Relaxed structures: P31c Ge3N4(10-10) on P63/mmc MoSe2(0001)

2 cells of Ge3N4(10-10) on 10 of MoSe2(0001), with [0001] along [1-100]; the film is strained by +0.8% and −3.4% in the plane and +0.9% along its normal. The learned potential PET-MAD placed the film on the substrate, for up to three pairs of terminations. DFT then relaxed up to 6 Å on each side of the interface, with the rest of the substrate held and the rest of the film rigid, and the same atoms of each slab alone.

The interface (72 Ge, 40 Mo, 96 N and 80 Se atoms), relaxed in r2SCAN+rVV10:
288
Lattice="0 5.733 0 -16.5498 0 0 0 0 60.48" pbc="T T F"
Se -14.89 0.955 7.187
Se -11.58 0.955 7.187
Se -8.27 0.955 7.187
Se -4.96 0.955 7.187
Se -1.65 0.955 7.187
Se -16.545 3.822 7.187
Se -13.235 3.822 7.187
Se -9.925 3.822 7.187
Se -6.615 3.822 7.187
Se -3.305 3.822 7.187
Mo -16.547 1.91 8.841
Mo -13.237 1.91 8.841
Mo -9.927 1.91 8.841
Mo -6.617 1.91 8.841
Mo -3.307 1.91 8.841
Mo -14.892 4.777 8.841
Mo -11.582 4.777 8.841
Mo -8.272 4.777 8.841
Mo -4.962 4.777 8.841
Mo -1.652 4.777 8.841
Se -14.892 0.954 10.49
Se -11.582 0.954 10.49
Se -8.273 0.954 10.49
Se -4.963 0.954 10.49
Se -1.653 0.954 10.49
Se -16.547 3.821 10.49
Se -13.237 3.821 10.49
Se -9.928 3.821 10.49
Se -6.617 3.821 10.49
Se -3.308 3.821 10.49
Se -13.24 1.911 13.775
Se -9.93 1.911 13.775
Se -6.62 1.911 13.775
Se -3.31 1.911 13.775
Se 0 1.911 13.775
Se -14.895 4.777 13.775
Se -11.585 4.777 13.775
Se -8.275 4.777 13.775
Se -4.965 4.777 13.775
Se -1.655 4.777 13.775
Mo -14.895 0.956 15.435
Mo -11.585 0.956 15.435
Mo -8.275 0.956 15.435
Mo -4.965 0.956 15.435
Mo -1.655 0.956 15.435
Mo -13.24 3.822 15.435
Mo -9.93 3.822 15.435
Mo -6.62 3.822 15.435
Mo -3.31 3.822 15.435
Mo 0 3.822 15.435
Se -13.24 1.911 17.094
Se -9.93 1.911 17.094
Se -6.62 1.911 17.094
Se -3.31 1.911 17.094
Se 0 1.911 17.094
Se -14.895 4.777 17.094
Se -11.585 4.777 17.094
Se -8.275 4.777 17.094
Se -4.965 4.777 17.094
Se -1.655 4.777 17.094
Se -14.895 0.956 20.338
Se -11.585 0.956 20.338
Se -8.275 0.956 20.338
Se -4.965 0.956 20.338
Se -1.655 0.956 20.338
Se -13.24 3.822 20.338
Se -9.93 3.822 20.338
Se -6.62 3.822 20.338
Se -3.31 3.822 20.338
Se 0 3.822 20.338
Mo -13.24 1.911 21.997
Mo -9.93 1.911 21.997
Mo -6.62 1.911 21.997
Mo -3.31 1.911 21.997
Mo 0 1.911 21.997
Mo -14.895 4.777 21.997
Mo -11.585 4.777 21.997
Mo -8.275 4.777 21.997
Mo -4.965 4.777 21.997
Mo -1.655 4.777 21.997
Se -14.895 0.956 23.657
Se -11.585 0.956 23.657
Se -8.275 0.956 23.657
Se -4.965 0.956 23.657
Se -1.655 0.956 23.657
Se -13.24 3.822 23.657
Se -9.93 3.822 23.657
Se -6.62 3.822 23.657
Se -3.31 3.822 23.657
Se 0 3.822 23.657
Se -16.538 1.908 26.843
Se -13.225 1.901 26.845
Se -14.88 4.765 26.843
Se -11.553 4.764 26.876
Se -1.668 4.761 26.889
Se -9.884 1.901 26.968
Se -6.598 1.893 27.007
Se -3.34 1.906 26.982
Se -8.23 4.769 26.983
Se -4.975 4.77 26.999
Mo -14.884 0.944 28.495
Mo -11.625 0.929 28.532
Mo -1.589 0.943 28.526
Mo -16.519 3.815 28.514
Mo -13.233 3.812 28.508
Mo -3.286 3.847 28.621
Mo -9.937 3.852 28.593
Mo -8.237 0.928 28.653
Mo -4.976 0.919 28.677
Mo -6.605 3.791 28.676
Se -16.489 1.914 30.186
Se -13.28 1.906 30.175
Se -10.003 1.896 30.183
Se -3.198 1.878 30.203
Se -14.871 4.776 30.18
Se -11.64 4.782 30.215
Se -1.564 4.799 30.193
Se -4.944 4.742 30.342
Se -8.284 4.752 30.298
Se -6.612 1.888 30.357
Ge -10.559 1.924 32.665
Ge -2.487 1.871 32.66
N -2.077 3.614 32.99
N -10.297 3.691 32.988
N -15.588 4.18 33.101
N -7.272 4.169 33.128
N -12.285 2.115 33.325
N -1.44 0.638 33.379
N -9.573 0.69 33.432
N -4.157 2.16 33.393
Ge -0.67 4.627 33.501
Ge -8.887 4.667 33.539
N -13 5.039 33.713
N -4.715 5.08 33.755
Ge -11.822 3.775 34.047
Ge -3.57 3.789 34.081
Ge -12.781 0.89 34.588
Ge -14.681 4.707 34.565
Ge -6.382 4.697 34.598
Ge -4.547 0.919 34.655
N -14.456 0.722 35.302
Ge -9.702 0.85 35.298
Ge -1.447 0.858 35.259
N -6.204 0.698 35.362
N -0.575 5.001 35.415
N -8.834 4.994 35.458
N -11.427 0.877 35.849
N -11.396 3.705 35.838
N -3.153 0.899 35.864
N -8.769 2.231 35.911
N -0.491 2.226 35.884
N -3.11 3.721 35.856
N -14.344 3.518 35.977
N -6.047 3.498 35.985
Ge -15.281 1.96 36.354
Ge -7.014 1.964 36.372
Ge -9.669 3.721 36.443
Ge -1.38 3.725 36.436
Ge -12.821 3.739 36.975
Ge -4.534 3.738 36.987
Ge -11.721 0.884 37.637
Ge -3.443 0.886 37.646
N -12.737 2.295 38.078
N -4.462 2.295 38.078
N -12.692 5.16 38.103
N -4.417 5.16 38.103
N -15.53 1.627 38.188
N -7.255 1.627 38.188
N -9.601 3.589 38.263
N -1.326 3.589 38.263
N -10.161 0.723 38.587
N -1.886 0.723 38.587
Ge -8.91 2.011 38.883
Ge -0.635 2.011 38.883
Ge -14.105 2.011 39.277
Ge -5.83 2.011 39.277
Ge -9.968 4.878 39.496
Ge -1.693 4.878 39.496
Ge -13.047 4.879 39.888
Ge -4.772 4.879 39.888
N -14.299 3.591 40.184
N -6.024 3.591 40.184
N -13.734 0.724 40.512
N -5.459 0.724 40.512
N -11.393 4.493 40.584
N -3.119 4.493 40.584
N -8.552 2.292 40.667
N -0.277 2.292 40.667
N -8.6 5.161 40.695
N -0.325 5.161 40.695
Ge -15.845 3.749 41.157
Ge -7.57 3.749 41.157
Ge -8.671 0.881 41.794
Ge -0.396 0.881 41.794
Ge -13.806 0.887 42.335
Ge -5.531 0.887 42.335
Ge -11.171 4.89 42.362
Ge -2.896 4.89 42.362
N -10.288 0.735 42.645
N -2.014 0.735 42.645
N -12.89 5.167 42.948
N -4.615 5.167 42.948
N -15.53 0.873 42.972
N -7.255 0.873 42.972
N -12.892 2.301 42.996
N -4.617 2.301 42.996
N -15.53 3.741 42.97
N -7.255 3.741 42.97
N -10.286 3.601 43.299
N -2.011 3.601 43.299
Ge -11.171 2.025 43.582
Ge -2.897 2.025 43.582
Ge -13.806 3.755 43.609
Ge -5.532 3.755 43.609
Ge -8.668 3.748 44.15
Ge -0.394 3.748 44.15
Ge -15.845 0.883 44.786
Ge -7.57 0.883 44.786
N -8.6 2.295 45.249
N -0.325 2.295 45.249
N -8.554 5.16 45.274
N -0.279 5.16 45.274
N -11.393 1.627 45.359
N -3.118 1.627 45.359
N -13.738 3.589 45.433
N -5.463 3.589 45.433
N -14.298 0.723 45.758
N -6.024 0.723 45.758
Ge -13.047 2.011 46.053
Ge -4.772 2.011 46.053
Ge -9.967 2.011 46.448
Ge -1.693 2.011 46.448
Ge -14.105 4.878 46.667
Ge -5.83 4.878 46.667
Ge -8.91 4.879 47.059
Ge -0.635 4.879 47.059
N -10.162 3.591 47.354
N -1.887 3.591 47.354
N -9.597 0.724 47.682
N -1.322 0.724 47.682
N -12.689 2.292 47.838
N -4.415 2.292 47.838
N -15.531 4.493 47.755
N -7.256 4.493 47.755
N -12.737 5.161 47.866
N -4.462 5.161 47.866
Ge -11.723 3.75 48.296
Ge -3.448 3.75 48.296
Ge -12.811 0.871 48.964
Ge -4.536 0.871 48.964
Ge -9.669 0.857 49.507
Ge -1.394 0.857 49.507
Ge -15.287 4.844 49.577
Ge -7.012 4.844 49.577
N -14.356 0.672 49.918
N -6.081 0.672 49.918
N -8.772 5.096 50.039
N -0.497 5.096 50.039
N -11.393 0.822 50.11
N -3.118 0.822 50.11
N -11.431 3.736 50.078
N -3.156 3.736 50.078
N -8.846 2.134 50.498
N -0.571 2.134 50.498
N -14.469 3.59 50.602
N -6.194 3.59 50.602
Ge -9.715 3.713 50.634
Ge -1.44 3.713 50.634
Ge -14.673 1.84 51.346
Ge -6.398 1.84 51.346
Ge -12.802 3.765 51.318
Ge -4.527 3.765 51.318
Ge -11.83 0.922 51.906
Ge -3.555 0.922 51.906
N -13.002 2.188 52.184
N -4.727 2.188 52.184
Ge -8.895 1.787 52.446
Ge -0.62 1.787 52.446
N -9.641 3.527 52.526
N -1.367 3.527 52.526
N -12.342 4.994 52.581
N -4.067 4.994 52.581
N -15.566 1.261 52.779
N -7.291 1.261 52.779
N -10.325 0.819 53.015
N -2.05 0.819 53.015
Ge -10.649 4.775 53.274
Ge -2.374 4.775 53.274

The strained slab of P31c Ge3N4(10-10) alone (72 Ge and 96 N atoms), relaxed in r2SCAN+rVV10:
168
Lattice="0 5.733 0 -16.5498 0 0 0 0 34.56" pbc="T T F"
Ge -10.63 1.905 7.085
Ge -2.355 1.905 7.085
N -10.32 3.672 7.242
N -2.045 3.672 7.242
N -15.542 4.108 7.449
N -7.267 4.108 7.45
N -9.605 0.643 7.716
N -1.33 0.643 7.716
N -12.33 2.137 7.69
N -4.056 2.137 7.69
Ge -8.873 4.619 7.801
Ge -0.598 4.619 7.801
N -12.997 5.072 8.05
N -4.722 5.072 8.05
Ge -11.83 3.81 8.352
Ge -3.555 3.81 8.352
Ge -12.805 0.901 8.946
Ge -4.53 0.901 8.946
Ge -14.665 4.688 8.894
Ge -6.39 4.688 8.894
Ge -9.702 0.826 9.617
Ge -1.427 0.826 9.617
N -14.464 0.7 9.654
N -6.189 0.7 9.654
N -8.839 4.977 9.741
N -0.564 4.977 9.741
N -11.384 3.703 10.139
N -3.109 3.703 10.139
N -11.421 0.878 10.172
N -3.146 0.877 10.172
N -8.764 2.212 10.212
N -0.489 2.213 10.212
N -14.327 3.504 10.303
N -6.052 3.504 10.303
Ge -15.277 1.958 10.676
Ge -7.002 1.958 10.676
Ge -9.662 3.706 10.747
Ge -1.388 3.706 10.747
Ge -12.804 3.728 11.287
Ge -4.529 3.728 11.287
Ge -11.71 0.875 11.957
Ge -3.436 0.875 11.957
N -12.727 2.285 12.387
N -4.452 2.285 12.387
N -12.681 5.15 12.412
N -4.407 5.15 12.412
N -15.52 1.617 12.497
N -7.245 1.617 12.497
N -9.59 3.578 12.571
N -1.315 3.578 12.571
N -10.151 0.713 12.896
N -1.876 0.713 12.896
Ge -8.899 2.001 13.191
Ge -0.624 2.001 13.191
Ge -14.095 2.001 13.586
Ge -5.82 2.001 13.586
Ge -9.958 4.867 13.805
Ge -1.683 4.867 13.805
Ge -13.037 4.868 14.197
Ge -4.762 4.868 14.197
N -14.289 3.581 14.492
N -6.014 3.581 14.492
N -13.724 0.714 14.82
N -5.449 0.714 14.82
N -11.383 4.483 14.893
N -3.108 4.483 14.893
N -8.542 2.281 14.975
N -0.267 2.281 14.975
N -8.589 5.15 15.004
N -0.314 5.15 15.004
Ge -15.835 3.738 15.465
Ge -7.56 3.738 15.465
Ge -8.661 0.871 16.102
Ge -0.386 0.871 16.102
Ge -13.795 0.876 16.644
Ge -5.52 0.876 16.644
Ge -11.161 4.879 16.671
Ge -2.886 4.879 16.671
N -10.278 0.725 16.954
N -2.003 0.725 16.954
N -15.52 0.862 17.281
N -7.245 0.862 17.281
N -12.881 2.291 17.305
N -4.606 2.291 17.305
N -15.519 3.73 17.279
N -7.244 3.73 17.279
N -12.88 5.156 17.257
N -4.605 5.156 17.257
N -10.276 3.591 17.608
N -2.001 3.591 17.608
Ge -11.161 2.014 17.89
Ge -2.886 2.014 17.89
Ge -13.796 3.744 17.918
Ge -5.521 3.744 17.918
Ge -8.658 3.738 18.459
Ge -0.383 3.738 18.459
Ge -15.834 0.873 19.095
Ge -7.559 0.873 19.095
N -8.59 2.285 19.558
N -0.315 2.285 19.558
N -8.544 5.15 19.583
N -0.269 5.15 19.583
N -11.383 1.617 19.668
N -3.108 1.617 19.668
N -13.728 3.578 19.742
N -5.453 3.578 19.742
N -14.288 0.713 20.067
N -6.013 0.713 20.067
Ge -13.037 2.001 20.362
Ge -4.762 2.001 20.362
Ge -9.957 2.001 20.757
Ge -1.682 2.001 20.757
Ge -14.095 4.867 20.976
Ge -5.82 4.867 20.976
Ge -8.9 4.868 21.368
Ge -0.625 4.868 21.368
N -10.152 3.581 21.663
N -1.877 3.581 21.663
N -9.586 0.714 21.991
N -1.311 0.714 21.991
N -12.679 2.281 22.146
N -4.404 2.281 22.146
N -15.521 4.483 22.064
N -7.246 4.483 22.064
N -12.727 5.15 22.175
N -4.452 5.15 22.175
Ge -11.713 3.74 22.604
Ge -3.438 3.74 22.604
Ge -12.8 0.861 23.273
Ge -4.525 0.861 23.273
Ge -9.659 0.846 23.816
Ge -1.384 0.846 23.816
Ge -15.276 4.833 23.886
Ge -7.001 4.833 23.886
N -14.345 0.662 24.227
N -6.07 0.662 24.227
N -8.762 5.086 24.347
N -0.487 5.086 24.347
N -11.383 0.811 24.419
N -3.108 0.811 24.419
N -11.421 3.726 24.387
N -3.146 3.726 24.387
N -8.836 2.124 24.806
N -0.561 2.124 24.806
N -14.458 3.58 24.91
N -6.183 3.58 24.91
Ge -9.704 3.703 24.942
Ge -1.43 3.703 24.942
Ge -12.791 3.754 25.626
Ge -4.516 3.754 25.626
Ge -14.662 1.829 25.655
Ge -6.388 1.829 25.655
Ge -11.82 0.911 26.214
Ge -3.545 0.911 26.214
N -12.991 2.178 26.493
N -4.716 2.178 26.493
Ge -8.884 1.776 26.755
Ge -0.61 1.776 26.755
N -9.631 3.517 26.835
N -1.356 3.517 26.835
N -12.331 4.983 26.89
N -4.057 4.983 26.89
N -15.555 1.25 27.088
N -7.28 1.25 27.088
N -10.314 0.809 27.324
N -2.039 0.809 27.324
Ge -10.639 4.765 27.583
Ge -2.364 4.765 27.583
